Relaxed structures from a DFT study of interstitial H in amorphous In-Ga-Zn oxide (In:Ga:Zn = 1:1:4)

They can include metastable forms and reference structures, such as a clean host or a free molecule. Learned potentials proposed many of the starting structures, and made any amorphous part.

A periodic cell (Ga12HIn12O84Zn48, charge +1), relaxed in HSE06:
157
Lattice="12.5209 0 0 0 12.5209 0 0 0 12.5209" pbc="T T T"
O 5.91 4.467 0.162
Zn 11.938 8.095 0.164
Zn 11.176 2.088 0.285
Ga 7.428 7.641 0.299
O 8.687 8.98 0.294
Zn 7.69 10.595 0.278
O 3.032 3.622 0.421
O 5.306 1.099 0.648
In 9.893 5.303 0.613
O 5.83 8.46 0.673
Ga 3.652 1.895 0.773
O 8.443 3.8 0.837
In 2.139 9.433 0.996
O 0.373 2.674 1.147
In 1.093 0.497 1.311
O 0.811 5.426 1.284
O 8.218 6.491 1.549
O 10.896 11.241 1.925
O 12.424 8.56 1.953
O 1.895 11.191 2.025
O 7.446 11.29 2.041
In 9.252 12.496 2.017
Zn 6.254 0.361 2.147
O 10.4 1.729 2.053
In 6.638 4.81 2.062
Ga 12.435 4.167 2.243
O 2.819 1.332 2.325
O 2.925 8.047 2.291
Zn 1.321 6.91 2.411
O 10.715 4.806 2.499
Zn 8.883 2.881 2.556
In 4.949 8.328 2.599
Ga 11.342 9.742 2.804
O 7.843 1.222 2.983
Zn 8.647 7.683 3.024
O 5.404 6.279 3.073
O 5.064 3.498 3.215
Zn 3.323 11.628 3.281
O 0.376 0.609 3.479
O 6.842 8.528 3.532
O 7.988 4.273 3.594
O 9.696 9.254 3.625
Zn 7.794 10.185 3.588
O 4.98 0.236 3.666
Zn 11.38 1.779 3.826
Zn 1.816 2.054 3.762
O 0.372 3.359 3.858
Ga 4.915 1.996 4.212
Zn 4.326 5.051 4.161
Zn 9.742 5.209 4.164
O 0.612 6.528 4.15
O 4.402 10.041 4.199
O 12.211 10.07 4.442
O 8.674 6.736 4.741
Zn 6.641 6.956 4.691
Ga 0.527 11.724 4.679
Zn 8.257 0.967 4.897
O 9.879 2.107 4.912
Zn 0.333 8.187 5.034
Zn 5.628 11.389 5.009
O 7.573 11.397 5.039
O 2.329 11.637 5.104
O 3.261 2.041 5.242
Zn 7.016 4.008 5.243
In 0.46 4.844 5.331
O 6.322 2.196 5.431
O 2.778 4.88 5.36
Zn 10.337 9.319 5.461
O 5.685 5.448 5.65
Zn 3.132 9.827 5.733
O 10.927 4.929 5.8
O 12.154 12.478 6.096
O 1.887 8.424 6.162
Zn 3.213 0.314 6.402
Zn 9.903 3.33 6.386
Ga 2.75 3.362 6.446
Zn 2.559 6.606 6.439
O 11.361 8.002 6.366
Zn 8.43 6.392 6.633
O 5.14 0.028 6.711
O 8.219 4.436 6.683
O 0.909 3.116 6.798
O 8.177 0.672 6.901
Zn 8.118 11.199 6.912
O 6.856 7.575 6.957
Ga 6.44 1.311 7.06
O 9.978 10.417 7.095
O 0.908 5.824 7.26
Ga 5.579 6.274 7.307
Zn 0.408 1.318 7.361
In 11.292 6.229 7.504
Ga 11.543 11.409 7.489
O 3.99 7.044 7.573
O 3.527 10.389 7.673
Zn 0.792 8.413 7.896
O 2.204 0.698 8.027
O 0.303 10.3 8.04
O 6.747 10.624 8.149
O 9.757 2.794 8.25
O 3.217 3.591 8.182
Zn 9.636 0.916 8.266
O 9.374 6.747 8.256
Zn 7.888 3.702 8.43
Zn 10.183 8.719 8.396
Zn 4.999 11.458 8.426
O 6.402 2.404 8.504
Zn 6.895 8.701 8.529
Zn 1.948 11.249 8.489
O 11.603 0.419 8.611
Zn 3.75 8.656 8.643
In 1.154 4.289 8.801
O 6.098 5.393 8.846
Zn 5.026 3.772 8.967
O 11.614 4.848 9.07
O 11.787 7.769 9.088
O 2.021 8.438 9.463
O 8.674 9.058 9.599
O 8.901 12.243 9.556
Zn 8.405 6.218 9.799
O 5.359 8.559 9.798
In 2.958 1.686 9.91
Zn 7.742 10.781 9.86
O 4.341 0.013 9.983
H 6.978 1.838 10.043
In 10.436 3.541 10.108
O 1.043 2.59 10.185
O 8.469 4.306 10.25
O 1.328 11.473 10.336
Zn 0.032 0.52 10.418
Zn 11.918 6.331 10.449
Zn 5.566 6.677 10.396
Zn 0.64 9.576 10.464
O 4.385 3.066 10.627
O 1.202 5.466 10.616
Zn 2.333 7.093 10.876
O 7.235 1.659 10.989
Ga 8.885 0.685 11.066
O 10.338 1.743 11.063
O 3.952 6.098 11.201
O 7.327 6.808 11.208
Zn 9.715 8.682 11.21
O 6.505 11.039 11.35
Zn 5.648 0.312 11.44
Zn 2.975 11.669 11.359
O 11.396 9.681 11.466
Zn 5.216 9.464 11.571
Zn 7.375 3.607 11.759
Ga 4.269 4.448 11.891
O 10.619 6.88 11.854
O 11.285 4.121 11.99
O 1.249 8.294 12.032
O 2.59 0.936 12.074
In 1.052 4.005 12.132
O 12.195 0.286 12.339
O 3.616 10.188 12.278
Zn 11.044 11.252 12.462
O 9.127 12.079 12.469

A periodic cell (Ga12HIn12O84Zn48, charge +1), relaxed in r2SCAN:
157
Lattice="12.5209 0 0 0 12.5209 0 0 0 12.5209" pbc="T T T"
O 5.907 4.446 0.149
Zn 11.907 8.121 0.167
Zn 7.732 10.633 0.201
Zn 11.151 2.025 0.29
Ga 7.428 7.691 0.303
O 8.72 9.003 0.267
O 2.963 3.708 0.44
O 5.257 1.119 0.602
In 9.846 5.317 0.568
O 5.816 8.502 0.671
Ga 3.635 1.94 0.752
O 8.432 3.815 0.87
In 2.196 9.438 0.945
O 0.377 2.682 1.107
In 1.113 0.463 1.316
H 2.006 4.952 1.454
O 1.133 5.382 1.59
O 8.201 6.516 1.552
O 10.953 11.251 1.947
Zn 6.243 0.362 2.049
In 6.654 4.823 2.049
O 12.393 8.517 1.975
O 1.926 11.165 2.038
O 7.427 11.284 1.984
In 9.264 12.483 2.012
O 10.415 1.753 2.068
Ga 12.416 4.097 2.23
O 2.809 1.378 2.312
O 2.931 8.076 2.308
O 10.809 4.943 2.443
Zn 8.862 2.866 2.573
Zn 1.269 7.127 2.63
In 4.966 8.355 2.628
Ga 11.338 9.734 2.828
O 7.821 1.216 2.93
Zn 8.642 7.68 3.031
O 5.416 6.295 3.097
O 5.039 3.523 3.159
Zn 3.348 11.596 3.278
O 0.381 0.602 3.459
Zn 7.771 10.216 3.544
O 4.978 0.212 3.608
O 8.015 4.289 3.614
O 6.859 8.541 3.559
O 9.667 9.268 3.603
Zn 1.811 2.039 3.782
Zn 11.367 1.718 3.876
O 0.344 3.328 3.858
Ga 4.916 1.989 4.119
Zn 9.762 5.227 4.133
Zn 4.344 5.06 4.172
O 4.407 10.026 4.219
O 0.506 6.612 4.27
O 12.198 10.067 4.466
Zn 6.645 6.97 4.731
Ga 0.526 11.716 4.67
O 8.692 6.747 4.758
Zn 8.205 0.965 4.867
O 9.833 2.106 4.882
Zn 5.634 11.391 4.99
O 7.582 11.428 5.006
O 2.33 11.628 5.087
O 3.279 2.047 5.21
Zn 0.234 8.257 5.197
O 6.354 2.158 5.312
Zn 7.026 3.995 5.267
In 0.441 4.835 5.327
O 2.765 4.9 5.335
Zn 10.192 9.318 5.454
O 5.679 5.428 5.675
O 10.899 4.904 5.785
Zn 3.13 9.832 5.756
O 12.129 0.001 6.045
O 1.871 8.441 6.207
Zn 3.209 0.314 6.367
Zn 9.855 3.312 6.374
Ga 2.778 3.369 6.42
Zn 2.55 6.624 6.418
O 11.196 8.038 6.435
Zn 8.421 6.362 6.643
O 5.122 0.006 6.66
O 8.197 4.412 6.73
O 0.921 3.126 6.761
O 8.134 0.699 6.909
O 6.846 7.586 6.925
Zn 8.097 11.231 6.897
Ga 6.383 1.335 6.995
O 9.941 10.465 7.051
O 0.882 5.865 7.245
Zn 0.388 1.339 7.336
Ga 5.572 6.286 7.327
Ga 11.523 11.421 7.436
In 11.241 6.205 7.51
O 3.963 7.037 7.593
O 3.522 10.395 7.683
O 0.308 10.304 7.94
O 2.194 0.703 7.976
Zn 0.803 8.408 7.965
O 6.739 10.636 8.127
O 9.751 2.763 8.237
O 3.205 3.611 8.174
Zn 9.601 0.887 8.275
O 6.238 2.536 8.304
O 9.329 6.715 8.286
Zn 10.183 8.701 8.347
Zn 5.003 11.474 8.42
Zn 7.864 3.564 8.478
Zn 6.922 8.706 8.516
Zn 1.927 11.255 8.466
O 11.613 0.423 8.569
In 1.155 4.326 8.744
Zn 3.761 8.67 8.657
O 6.111 5.483 8.909
Zn 5.019 3.861 8.995
O 11.612 4.831 9.074
O 11.792 7.742 9.088
O 2.034 8.453 9.503
O 8.684 9.079 9.547
O 9.031 12.179 9.59
In 2.982 1.705 9.796
Zn 8.27 6.122 9.752
O 5.375 8.6 9.786
Zn 7.755 10.816 9.83
O 4.363 0.057 9.957
O 1.023 2.566 10.088
In 10.413 3.519 10.105
O 8.445 4.253 10.279
O 1.322 11.487 10.317
Zn 12.445 0.465 10.4
Zn 11.916 6.313 10.457
Zn 5.559 6.75 10.456
Zn 0.681 9.595 10.514
O 4.321 3.121 10.626
O 1.207 5.432 10.638
Zn 2.317 7.08 10.887
O 10.469 1.677 11.013
Ga 8.91 0.694 11.08
Zn 9.702 8.661 11.149
O 7.36 1.607 11.193
O 7.338 6.849 11.217
Zn 5.785 0.483 11.315
O 3.95 6.157 11.252
O 6.513 11.08 11.307
Zn 3.003 11.764 11.329
O 11.41 9.66 11.446
Zn 5.249 9.537 11.55
Zn 7.337 3.423 11.794
O 10.629 6.886 11.85
In 1.017 3.739 11.908
Ga 4.262 4.487 11.897
O 2.54 1.023 12.044
O 11.311 4.118 11.994
O 1.237 8.258 12.059
O 3.602 10.223 12.185
O 12.217 0.254 12.353
Zn 11.059 11.214 12.465
O 9.223 12.041 12.469

A periodic cell (Ga12HIn12O84Zn48, charge +1), relaxed in HSE06:
157
Lattice="12.5209 0 0 0 12.5209 0 0 0 12.5209" pbc="T T T"
O 5.901 4.429 0.166
Zn 11.918 8.137 0.179
O 8.712 9 0.244
Zn 7.738 10.635 0.209
Zn 11.159 2.029 0.29
Ga 7.435 7.684 0.285
O 2.957 3.712 0.426
O 5.241 1.112 0.608
In 9.867 5.327 0.574
Ga 3.629 1.946 0.749
O 5.827 8.495 0.666
O 8.448 3.843 0.852
In 2.253 9.449 0.931
O 0.371 2.705 1.095
In 1.126 0.463 1.317
H 2.012 4.955 1.442
O 8.205 6.523 1.542
O 1.151 5.39 1.603
In 6.658 4.839 2.042
O 12.344 8.483 2.007
O 1.947 11.168 2.009
O 10.924 11.239 1.962
O 7.433 11.289 1.986
In 9.258 12.484 2.002
Zn 6.234 0.359 2.058
O 10.404 1.748 2.058
Ga 12.431 4.113 2.224
O 2.785 1.402 2.298
O 2.946 8.098 2.307
O 10.823 4.952 2.437
Zn 8.838 2.857 2.532
Zn 1.268 7.143 2.625
In 4.979 8.33 2.607
Ga 11.317 9.726 2.838
O 7.828 1.206 2.922
Zn 8.629 7.681 3.037
O 5.417 6.288 3.081
O 5.038 3.515 3.171
Zn 3.342 11.556 3.301
O 0.378 0.592 3.462
Zn 7.767 10.215 3.546
O 4.959 0.218 3.606
O 8.008 4.276 3.588
O 6.842 8.543 3.555
O 9.653 9.268 3.62
Zn 11.363 1.732 3.848
Zn 1.801 2.035 3.785
O 0.342 3.337 3.851
Ga 4.904 1.987 4.129
Zn 9.755 5.212 4.126
Zn 4.346 5.053 4.168
O 4.403 10.023 4.239
O 0.565 6.611 4.293
O 12.184 10.068 4.469
O 8.674 6.722 4.742
Zn 6.642 6.98 4.735
Ga 0.516 11.715 4.679
Zn 8.209 0.969 4.865
O 9.848 2.085 4.896
Zn 5.624 11.402 4.994
O 7.57 11.429 5.004
O 2.316 11.621 5.095
O 3.269 2.047 5.217
Zn 7.018 3.995 5.245
Zn 0.223 8.247 5.213
O 6.346 2.154 5.309
In 0.437 4.832 5.324
O 2.762 4.894 5.334
Zn 10.214 9.351 5.462
O 5.68 5.437 5.664
O 10.905 4.909 5.784
Zn 3.124 9.825 5.775
O 12.149 12.501 6.073
O 1.846 8.452 6.232
Zn 3.203 0.314 6.369
Zn 9.862 3.31 6.372
Ga 2.76 3.373 6.417
Zn 2.526 6.626 6.407
O 11.177 8.028 6.438
Zn 8.42 6.344 6.634
O 5.117 0.015 6.666
O 8.195 4.396 6.707
O 0.912 3.122 6.757
O 8.126 0.703 6.91
O 6.854 7.58 6.921
Zn 8.094 11.241 6.89
Ga 6.382 1.338 6.988
O 9.947 10.485 7.053
O 0.876 5.841 7.243
Ga 5.565 6.298 7.31
Zn 0.394 1.333 7.35
In 11.249 6.192 7.515
O 3.966 7.069 7.539
Ga 11.527 11.421 7.464
O 3.517 10.402 7.698
O 2.202 0.706 7.989
Zn 0.797 8.408 7.991
O 0.287 10.3 8.009
O 6.745 10.64 8.129
O 9.754 2.763 8.239
O 3.187 3.616 8.165
Zn 9.6 0.891 8.277
O 6.235 2.537 8.294
O 9.335 6.689 8.273
Zn 10.185 8.676 8.331
Zn 5.004 11.477 8.419
Zn 7.867 3.554 8.458
Zn 6.918 8.713 8.505
Zn 1.921 11.261 8.479
O 11.615 0.423 8.583
In 1.151 4.319 8.743
Zn 3.748 8.663 8.655
O 6.079 5.49 8.889
Zn 5.008 3.856 8.976
O 11.615 4.808 9.069
O 11.785 7.709 9.084
O 2.033 8.443 9.523
O 8.699 9.068 9.537
O 9.025 12.197 9.598
Zn 8.27 6.116 9.747
In 2.992 1.711 9.803
O 5.373 8.597 9.774
Zn 7.777 10.81 9.82
O 4.369 0.075 9.959
O 1.042 2.567 10.089
In 10.404 3.518 10.103
O 8.444 4.248 10.257
O 1.336 11.492 10.336
Zn 12.465 0.465 10.411
Zn 5.55 6.747 10.44
Zn 11.906 6.284 10.462
Zn 0.692 9.606 10.528
O 4.309 3.14 10.616
O 1.208 5.418 10.634
Zn 2.308 7.071 10.909
O 10.463 1.691 11.023
Ga 8.913 0.699 11.089
Zn 9.721 8.667 11.148
O 7.369 1.608 11.219
O 7.33 6.841 11.205
Zn 5.797 0.482 11.326
O 3.954 6.162 11.271
O 6.535 11.078 11.301
Zn 3.021 11.779 11.327
Zn 5.271 9.541 11.539
O 11.423 9.667 11.461
Zn 7.346 3.436 11.79
In 1.018 3.734 11.896
Ga 4.264 4.491 11.901
O 10.642 6.886 11.864
O 2.54 1.03 12.043
O 11.316 4.138 11.972
O 1.253 8.275 12.089
O 3.627 10.235 12.171
O 12.226 0.258 12.37
Zn 11.064 11.22 12.485
O 9.229 12.047 12.472

A periodic cell (Ga12HIn12O84Zn48, charge +1), relaxed in r2SCAN:
157
Lattice="12.5209 0 0 0 12.5209 0 0 0 12.5209" pbc="T T T"
O 5.924 4.488 0.185
Zn 11.921 8.066 0.171
Zn 7.72 10.649 0.232
Ga 7.413 7.679 0.335
Zn 11.001 2.343 0.369
O 3.014 3.627 0.446
O 8.689 9.008 0.364
O 5.278 1.105 0.612
In 9.837 5.362 0.654
O 5.811 8.457 0.704
Ga 3.635 1.886 0.75
O 8.438 3.817 0.928
In 2.087 9.44 0.97
O 0.312 2.651 1.102
In 1.012 0.499 1.255
O 0.792 5.418 1.278
O 8.192 6.52 1.594
O 12.427 8.568 1.93
O 11.008 11.322 1.898
In 9.286 0 2.012
O 1.839 11.212 2.01
O 7.463 11.326 2.013
Zn 6.273 0.403 2.079
O 10.403 1.784 2.098
In 6.634 4.845 2.105
O 2.778 1.314 2.292
Ga 12.421 4.176 2.263
O 2.887 8.062 2.299
Zn 1.327 6.911 2.388
O 10.707 4.84 2.537
In 4.917 8.389 2.628
Zn 8.884 2.945 2.687
Ga 11.378 9.795 2.797
O 7.847 1.263 2.964
Zn 8.635 7.739 3.005
O 5.407 6.341 3.13
O 5.078 3.556 3.233
Zn 3.304 11.704 3.202
O 0.361 0.639 3.475
O 4.981 0.256 3.608
O 6.866 8.568 3.571
O 9.711 9.298 3.576
Zn 7.817 10.239 3.56
O 8.026 4.423 3.696
Zn 1.823 2.044 3.761
Zn 11.378 1.779 3.892
O 0.378 3.357 3.859
O 0.582 6.523 4.116
Ga 4.929 2.012 4.176
Zn 4.337 5.109 4.2
Zn 9.777 5.331 4.216
O 4.392 10.061 4.16
O 12.341 10.056 4.362
Ga 0.553 11.717 4.632
Zn 6.629 7.077 4.785
Zn 8.22 0.962 4.89
O 9.843 2.133 4.923
O 8.885 7.008 4.888
Zn 0.384 8.238 4.923
Zn 5.612 11.409 4.958
O 7.557 11.433 5.02
O 2.358 11.681 5.077
O 3.277 2.052 5.237
Zn 7.011 4.007 5.303
In 0.459 4.856 5.336
O 6.381 2.164 5.35
O 2.792 4.902 5.387
Zn 10.077 8.813 5.434
O 5.725 5.492 5.677
Zn 3.137 9.871 5.712
O 10.912 4.929 5.826
O 1.906 8.453 6.116
O 12.151 12.422 6.071
Zn 3.187 0.32 6.424
Zn 9.867 3.341 6.42
O 11.503 8.006 6.369
Ga 2.757 3.366 6.454
Zn 2.549 6.636 6.455
O 5.11 0.011 6.666
Zn 8.378 6.365 6.695
O 0.901 3.098 6.776
O 8.206 4.445 6.753
O 8.142 0.652 6.919
Zn 8.13 11.16 6.878
Ga 6.396 1.308 7.02
O 6.844 7.617 6.962
O 9.943 10.301 7.075
Zn 0.379 1.297 7.298
O 0.898 5.836 7.26
Ga 5.572 6.296 7.347
Ga 11.484 11.359 7.448
In 11.272 6.258 7.517
O 3.983 7.071 7.578
O 3.488 10.413 7.693
Zn 0.741 8.448 7.786
O 2.158 0.668 8.068
O 6.746 10.649 8.141
O 3.163 3.583 8.22
O 0.254 10.324 8.167
Zn 9.574 0.902 8.256
O 6.236 2.533 8.304
O 9.706 2.786 8.289
O 9.355 6.798 8.287
Zn 4.996 11.469 8.418
O 11.572 0.451 8.542
Zn 7.808 3.624 8.508
Zn 10.134 8.77 8.48
Zn 1.913 11.255 8.547
Zn 6.878 8.729 8.572
Zn 3.724 8.677 8.656
In 1.117 4.301 8.787
O 6.093 5.455 8.903
Zn 4.985 3.834 9.002
O 11.576 4.877 9.078
O 11.763 7.827 9.134
O 1.978 8.323 9.37
O 9.048 12.204 9.615
O 8.608 9.087 9.65
Zn 8.334 6.217 9.795
O 5.326 8.594 9.822
In 2.939 1.693 9.909
Zn 7.738 10.863 9.851
O 4.385 0.042 9.975
In 10.344 3.617 10.125
O 0.963 2.602 10.189
O 8.395 4.33 10.294
Zn 12.178 1.01 10.365
Zn 0.522 9.332 10.362
Zn 11.89 6.351 10.468
Zn 5.553 6.718 10.459
O 1.576 11.117 10.524
O 4.37 3.072 10.648
O 1.166 5.465 10.613
Zn 2.339 7.064 10.844
H 0.938 11.683 11.039
Ga 8.908 0.71 11.102
O 10.446 1.761 11.1
O 7.383 1.658 11.199
O 3.941 6.085 11.21
O 7.323 6.872 11.232
Zn 9.655 8.674 11.241
Zn 5.817 0.526 11.311
O 6.505 11.089 11.339
O 11.371 9.614 11.45
Zn 3.282 11.703 11.476
Zn 5.258 9.494 11.601
Zn 7.347 3.465 11.844
Ga 4.282 4.445 11.925
O 10.575 6.892 11.858
O 12.427 0.033 12.043
O 2.596 0.936 12.016
O 11.219 4.173 12.013
O 1.246 8.22 12.017
In 1.052 4.02 12.137
Zn 11.065 11.221 12.404
O 3.726 10.201 12.46
O 9.234 12.053 12.472

A periodic cell (Ga12HIn12O84Zn48, charge +1), relaxed in HSE06:
157
Lattice="12.5209 0 0 0 12.5209 0 0 0 12.5209" pbc="T T T"
O 6 4.403 0.25
Zn 11.948 8.106 0.177
Zn 7.744 10.616 0.237
Ga 7.418 7.631 0.324
Zn 10.804 2.545 0.405
O 3.039 3.617 0.427
O 8.687 8.962 0.36
O 5.248 1.071 0.623
In 9.899 5.412 0.629
O 8.862 3.605 0.65
O 5.813 8.406 0.69
Ga 3.613 1.868 0.755
In 2.143 9.477 0.953
O 0.231 2.668 1.072
In 0.951 0.52 1.282
O 0.85 5.401 1.296
O 8.172 6.44 1.57
O 10.981 11.276 1.898
O 12.383 8.52 1.979
O 1.809 11.217 1.997
O 7.469 11.29 2.011
In 9.28 12.481 1.997
Zn 6.247 0.347 2.08
O 10.396 1.717 2.124
In 6.46 4.892 2.179
O 2.709 1.326 2.275
Ga 12.446 4.172 2.254
O 2.889 8.106 2.294
Zn 1.331 6.928 2.388
Zn 8.798 2.871 2.507
O 10.737 4.858 2.501
In 4.911 8.41 2.606
Ga 11.335 9.755 2.787
O 7.829 1.209 2.931
Zn 8.624 7.696 3.033
O 4.967 3.561 3.247
O 5.302 6.361 3.153
Zn 3.263 11.671 3.221
O 0.332 0.618 3.515
O 7.93 4.265 3.536
O 6.834 8.555 3.531
O 4.934 0.262 3.6
O 9.695 9.276 3.636
Zn 7.803 10.207 3.572
Zn 1.796 2.021 3.787
Zn 11.345 1.798 3.879
O 0.364 3.354 3.857
Zn 9.722 5.204 4.145
O 0.643 6.513 4.138
Ga 4.887 2.009 4.18
Zn 4.269 5.107 4.25
O 4.378 10.066 4.171
O 12.199 10.071 4.436
O 8.645 6.715 4.727
Ga 0.509 11.72 4.691
Zn 6.607 7.045 4.755
Zn 8.217 0.99 4.871
O 9.848 2.108 4.971
Zn 0.345 8.185 4.973
Zn 5.602 11.426 4.951
O 7.552 11.428 5.015
O 2.32 11.657 5.087
O 3.249 2.042 5.26
O 6.357 2.161 5.318
Zn 7.016 4.007 5.261
In 0.443 4.845 5.333
O 2.746 4.89 5.419
Zn 10.39 9.376 5.475
O 5.697 5.455 5.67
Zn 3.127 9.86 5.729
O 10.906 4.946 5.795
O 1.858 8.477 6.148
O 12.19 12.416 6.165
Zn 3.173 0.296 6.435
Zn 9.88 3.357 6.422
O 11.424 8.046 6.38
Ga 2.733 3.359 6.474
Zn 2.515 6.647 6.466
Zn 8.418 6.387 6.627
O 5.104 0.015 6.664
O 8.202 4.44 6.705
O 0.888 3.109 6.795
O 8.117 0.679 6.917
O 6.857 7.615 6.943
Zn 8.104 11.209 6.881
Ga 6.376 1.326 6.992
O 9.984 10.437 7.124
O 0.876 5.84 7.249
Ga 5.578 6.312 7.311
Zn 0.403 1.322 7.366
In 11.271 6.264 7.498
O 4.002 7.125 7.493
Ga 11.529 11.435 7.599
O 3.493 10.423 7.703
Zn 0.741 8.452 7.841
O 2.184 0.674 8.097
O 3.152 3.602 8.226
O 9.353 6.784 8.245
O 6.757 10.657 8.152
Zn 9.554 0.927 8.263
O 6.224 2.554 8.265
O 9.713 2.797 8.283
O 0.26 10.332 8.271
Zn 10.149 8.738 8.448
Zn 5.005 11.479 8.424
Zn 7.817 3.614 8.454
Zn 6.883 8.736 8.549
O 11.592 0.513 8.619
Zn 3.727 8.672 8.647
Zn 1.942 11.264 8.601
In 1.119 4.318 8.793
O 6.064 5.488 8.881
Zn 4.987 3.851 8.98
O 11.585 4.867 9.041
O 11.769 7.789 9.122
O 2.005 8.306 9.405
O 8.64 9.082 9.624
O 9.072 12.217 9.617
Zn 8.297 6.205 9.736
O 5.331 8.599 9.812
Zn 7.777 10.858 9.846
In 2.972 1.712 9.933
O 4.405 0.054 9.984
In 10.348 3.631 10.106
O 1.008 2.622 10.194
O 8.397 4.327 10.23
Zn 5.549 6.732 10.444
Zn 0.556 9.345 10.388
Zn 12.211 1.075 10.458
Zn 11.894 6.305 10.474
O 4.412 3.093 10.64
O 1.202 5.465 10.605
O 1.618 11.111 10.57
Zn 2.364 7.046 10.89
Ga 8.943 0.716 11.109
O 10.455 1.801 11.119
H 0.975 11.676 11.081
O 7.404 1.634 11.208
O 7.33 6.858 11.208
Zn 9.669 8.669 11.234
Zn 5.844 0.513 11.328
O 3.99 6.08 11.289
O 6.544 11.071 11.336
O 11.387 9.613 11.45
Zn 3.308 11.728 11.499
Zn 5.287 9.495 11.604
Zn 7.436 3.459 11.819
O 11.32 4.285 11.901
Ga 4.343 4.421 11.947
O 10.604 6.927 11.866
O 2.598 0.956 11.995
In 1.06 4.019 12.132
O 1.282 8.243 12.054
O 12.479 12.507 12.05
Zn 11.08 11.224 12.401
O 3.79 10.244 12.499
O 9.246 12.038 12.462

A periodic cell (Ga12HIn12O84Zn48, charge +1), relaxed in r2SCAN:
157
Lattice="12.5209 0 0 0 12.5209 0 0 0 12.5209" pbc="T T T"
O 5.935 4.514 0.158
Zn 11.928 8.078 0.176
Zn 11.205 2.085 0.271
Ga 7.409 7.675 0.304
O 8.678 9.013 0.335
Zn 7.685 10.639 0.279
O 3.054 3.653 0.433
O 5.334 1.137 0.63
In 9.888 5.302 0.612
Ga 3.671 1.917 0.749
O 5.816 8.499 0.684
O 8.428 3.802 0.906
In 2.099 9.448 1.004
O 0.404 2.684 1.139
In 1.115 0.524 1.291
O 0.792 5.454 1.269
O 8.212 6.508 1.544
O 12.451 8.609 1.928
In 9.264 0.044 2.031
O 1.926 11.228 2.029
O 7.453 11.343 2.045
O 10.911 11.29 1.96
Zn 6.281 0.428 2.135
O 10.436 1.784 2.053
In 6.667 4.834 2.083
Ga 12.44 4.176 2.237
O 2.875 1.351 2.324
O 2.92 8.058 2.293
Zn 1.334 6.917 2.407
O 10.717 4.831 2.522
In 4.947 8.382 2.632
Zn 8.968 2.971 2.678
Ga 11.38 9.786 2.841
O 7.846 1.313 2.994
Zn 8.645 7.717 2.96
O 5.437 6.334 3.106
O 5.141 3.554 3.246
Zn 3.358 11.715 3.248
O 0.422 0.658 3.447
O 6.89 8.563 3.551
O 9.713 9.254 3.575
Zn 7.846 10.232 3.574
O 5.024 0.272 3.667
Zn 1.857 2.102 3.74
O 8.062 4.441 3.668
Zn 11.418 1.776 3.849
O 0.4 3.387 3.858
O 0.598 6.57 4.138
Ga 4.96 2.032 4.218
Zn 4.362 5.111 4.179
Zn 9.811 5.342 4.206
O 4.431 10.072 4.17
O 12.368 10.091 4.379
Ga 0.582 11.758 4.636
Zn 6.669 7.063 4.767
Zn 8.265 0.979 4.894
O 9.868 2.18 4.85
O 8.864 6.994 4.876
Zn 0.397 8.276 4.988
Zn 5.65 11.41 4.999
O 7.59 11.432 5.028
O 2.383 11.696 5.093
O 3.296 2.073 5.226
Zn 7.042 4.034 5.257
In 0.492 4.883 5.333
O 2.817 4.91 5.365
Zn 10.028 8.751 5.428
O 6.365 2.226 5.451
O 5.74 5.501 5.661
Zn 3.154 9.876 5.708
O 10.945 4.952 5.814
O 12.108 0.017 5.995
O 1.965 8.43 6.125
Zn 3.238 0.356 6.41
Zn 9.933 3.341 6.376
Ga 2.777 3.376 6.449
Zn 2.611 6.632 6.432
O 11.47 7.991 6.351
O 5.164 0.052 6.704
O 8.249 4.447 6.708
Zn 8.409 6.37 6.707
O 0.929 3.134 6.797
O 8.222 0.667 6.888
Zn 8.155 11.173 6.892
O 6.862 7.602 6.962
O 9.946 10.296 7.039
Ga 6.483 1.314 7.075
Zn 0.391 1.314 7.323
O 0.949 5.872 7.27
Ga 5.592 6.276 7.342
Ga 11.509 11.344 7.303
In 11.316 6.265 7.519
O 3.998 7.02 7.647
O 3.549 10.408 7.656
Zn 0.816 8.444 7.845
O 0.37 10.332 7.803
O 2.188 0.718 8.015
O 6.754 10.641 8.131
Zn 9.668 0.903 8.248
O 9.801 2.793 8.236
O 3.272 3.596 8.183
O 9.396 6.798 8.291
Zn 10.18 8.79 8.447
Zn 1.94 11.259 8.441
Zn 5.01 11.48 8.421
O 11.593 0.334 8.536
O 6.455 2.405 8.526
Zn 7.927 3.72 8.467
Zn 6.912 8.721 8.55
Zn 3.769 8.689 8.64
In 1.198 4.36 8.806
O 6.159 5.385 8.861
Zn 5.069 3.768 8.985
O 11.63 4.91 9.088
O 11.807 7.878 9.115
O 2.028 8.461 9.432
O 8.899 12.252 9.549
O 8.649 9.09 9.637
O 5.372 8.575 9.806
In 2.937 1.717 9.896
Zn 8.473 6.235 9.851
Zn 7.713 10.818 9.865
O 4.331 0.025 9.967
H 7.012 1.861 10.05
In 10.496 3.538 10.1
O 1.086 2.724 10.203
O 8.517 4.312 10.288
O 1.285 11.424 10.287
Zn 12.382 0.323 10.377
Zn 5.595 6.687 10.394
Zn 11.94 6.408 10.452
Zn 0.621 9.521 10.46
O 4.424 3.057 10.643
O 1.203 5.552 10.627
Zn 2.371 7.135 10.863
O 7.266 1.682 11.005
O 10.423 1.695 11.008
Ga 8.911 0.698 11.061
O 3.97 6.108 11.168
O 7.344 6.826 11.219
Zn 9.694 8.709 11.238
Zn 2.939 11.671 11.318
Zn 5.635 0.344 11.421
O 6.484 11.065 11.357
O 11.381 9.689 11.479
Zn 5.197 9.486 11.572
Zn 7.395 3.609 11.792
O 10.598 6.895 11.842
Ga 4.295 4.464 11.885
O 11.278 4.101 12.013
O 1.237 8.284 12.016
O 2.595 0.944 12.059
In 1.071 4.031 12.11
O 3.573 10.185 12.238
O 12.199 0.261 12.324
Zn 11.037 11.233 12.513
O 9.138 12.102 12.478
